Relaxed surfaces of MnNi3O6 (R3)

Miller indices refer to the conventional cell with roughly a = 4.9 Å, c = 13.5 Å. A slab's termination, or an adsorbate's site, needn't be the most stable one. Unless it was free, the lattice is the bulk crystal's, which may come from another functional.

A (0001) slab (3 Mn, 9 Ni and 18 O atoms, net moment 3 μB), relaxed in r2SCAN+U with the first 10 atoms held:
30
Lattice="4.8734 0 0 -2.4367 4.2205 0 0 0 27.2077" pbc="T T F"
Ni 0 2.814 11.652
O 1.483 0.067 12.553
O 4.074 1.251 12.553
O 1.753 2.903 12.553
Mn 2.437 1.407 13.479
Ni 0 0 13.714
O 3.259 0.165 14.667
O 0.95 1.316 14.667
O 3.101 2.74 14.667
Ni 0 2.814 15.556
Ni 0 0 7.56
O 1.792 0.043 8.019
O 3.94 1.531 8.019
O 1.578 2.647 8.019
Mn 0 2.814 8.998
Ni 2.437 1.407 9.127
O 0.839 1.55 10.137
O -1.513 2.719 10.137
O 0.674 4.172 10.137
Ni 0 0 11.047
Ni 2.437 1.407 16.168
O -0.682 1.476 17.078
O 1.5 2.892 17.078
O -0.817 4.073 17.078
Mn 0 0 18.079
Ni 0 2.814 18.19
O 0.637 1.391 19.187
O -1.551 2.973 19.187
O 0.914 4.077 19.187
Ni 2.437 1.407 19.649

A (01-12) slab (3 Mn, 9 Ni and 18 O atoms, net moment 3 μB), relaxed in r2SCAN+U with the first 10 atoms held:
30
Lattice="4.8734 0 0 0 5.3174 0 0 0 23.7671" pbc="T T F"
O 3.101 1.271 10.721
O 4.074 4.007 10.867
Ni 0 2.065 11.129
Mn 2.437 4.876 11.224
O 0.95 0.518 11.93
O 1.483 3.381 11.871
Ni 0 4.331 12.542
Ni 2.437 1.836 12.645
O 3.259 5.226 12.907
O 4.19 2.648 13.046
O 0.654 3.447 7.189
O 1.628 0.908 7.29
Ni 2.331 4.311 7.611
Mn 0.105 1.833 7.734
O 3.902 0.29 8.209
O 3.373 2.739 8.279
Ni 2.456 1.233 8.934
Ni 4.84 4.093 9.042
O 0.856 2.132 9.363
O 1.746 4.884 9.475
O 0.732 4.336 14.268
O 1.626 1.723 14.375
Ni 2.472 5.222 14.748
Mn 0.047 2.633 14.819
O 3.997 1.153 15.535
O 3.461 3.685 15.569
Ni 2.452 2.149 16.113
Ni 0.124 4.889 16.131
O 1.779 0.435 16.523
O 0.845 3.061 16.467

A (10-14) slab (4 Mn, 12 Ni and 24 O atoms, net moment 4.1 μB), relaxed in r2SCAN+U with the first 18 atoms held:
40
Lattice="4.8734 0 0 0 7.2128 0 0 0 24.6307" pbc="T T F"
O 4.19 6.787 10.437
O 0.822 3.033 10.5
Mn 0 1.321 10.65
Ni 0 4.815 10.79
Ni 2.437 6.293 11.195
Ni 2.437 2.565 11.346
O 1.637 0.863 11.47
O 3.101 4.316 11.529
O 3.92 1.786 12.21
O 0.95 5.427 12.42
O 1.753 2.867 13.077
O 3.259 6.325 13.14
Mn 2.437 4.614 13.29
Ni 2.437 0.895 13.43
Ni 0 2.373 13.835
Ni 0 5.858 13.987
O 4.074 4.156 14.11
O 0.665 0.396 14.17
O 0.939 5.993 7.208
O 1.869 3.446 7.8
O 3.259 6.927 7.854
Mn 2.335 5.233 8.042
Ni 2.464 1.464 8.228
Ni 0.15 3.064 8.606
Ni 4.846 6.464 8.686
O 0.644 1.05 8.828
O 4.086 4.77 8.786
O 1.475 5.707 9.581
O 3.408 2.153 9.774
O 1.468 5.06 14.856
O 3.423 1.517 15.002
O 0.798 2.454 15.804
O 4.21 6.144 15.783
Mn 0.014 0.738 15.984
Ni 4.73 4.15 16.008
Ni 2.406 5.737 16.408
Ni 2.471 1.997 16.597
O 1.621 0.266 16.768
O 3.015 3.812 16.825
O 3.923 1.245 17.417

A (10-17) slab (6 Mn, 18 Ni and 36 O atoms, net moment 6 μB), relaxed in r2SCAN+U with the first 24 atoms held:
60
Lattice="4.8734 0 0 -2.4367 10.8322 0 0 0 25.5117" pbc="T T F"
O 1.637 0.636 10.847
Ni 2.437 8.139 10.982
Ni 0 9.672 11.015
O 3.259 6.34 11.136
O 3.92 1.711 11.34
Mn 2.437 4.716 11.697
O 0.665 7.836 11.821
O 1.753 2.971 11.917
Ni 0 6.093 12.07
O -1.487 9.131 12.414
O -0.8 4.473 12.605
Ni 2.437 1.144 12.74
Ni 0 2.676 12.773
O 0.822 10.177 12.893
O 1.483 5.548 13.098
Mn 0 8.553 13.455
O 0.665 0.841 13.579
O -0.683 6.807 13.675
Ni 2.437 9.93 13.828
O 3.386 2.135 14.172
O 1.637 8.309 14.363
Ni 0 4.981 14.498
Ni 2.437 6.513 14.531
O 0.822 3.182 14.651
O -1.474 8.334 7.261
O 0.861 9.345 7.641
Ni 2.449 0.169 7.839
O 0.632 0.059 8.28
Mn -0.086 7.79 8.253
O -0.577 6.007 8.422
Ni 2.431 9.157 8.582
O 3.321 1.459 8.905
O 1.655 7.543 9.097
Ni 0.025 4.284 9.322
Ni 2.576 5.867 9.302
O 0.849 2.535 9.375
O -0.941 8.662 9.618
Mn -0.011 0.91 9.85
O 3.089 3.999 10.013
O 1.743 9.968 10.157
Ni 2.421 2.243 10.324
O 0.971 5.307 10.656
O -0.967 9.372 14.857
Mn 0.018 1.579 15.214
O 3.125 4.68 15.334
O 1.768 10.647 15.486
Ni 2.447 2.925 15.654
O 0.97 6.014 15.85
O 1.607 1.29 16.139
Ni 2.301 8.798 16.196
Ni -0.026 10.375 16.201
O 3.231 7.129 16.383
O 3.97 2.395 16.614
Mn 2.431 5.505 16.975
O 0.589 8.69 17.081
O 1.786 3.752 17.221
Ni 0.024 6.906 17.269
Ni -0.018 3.668 17.671
O -0.844 5.322 17.878
O 1.464 6.352 18.247
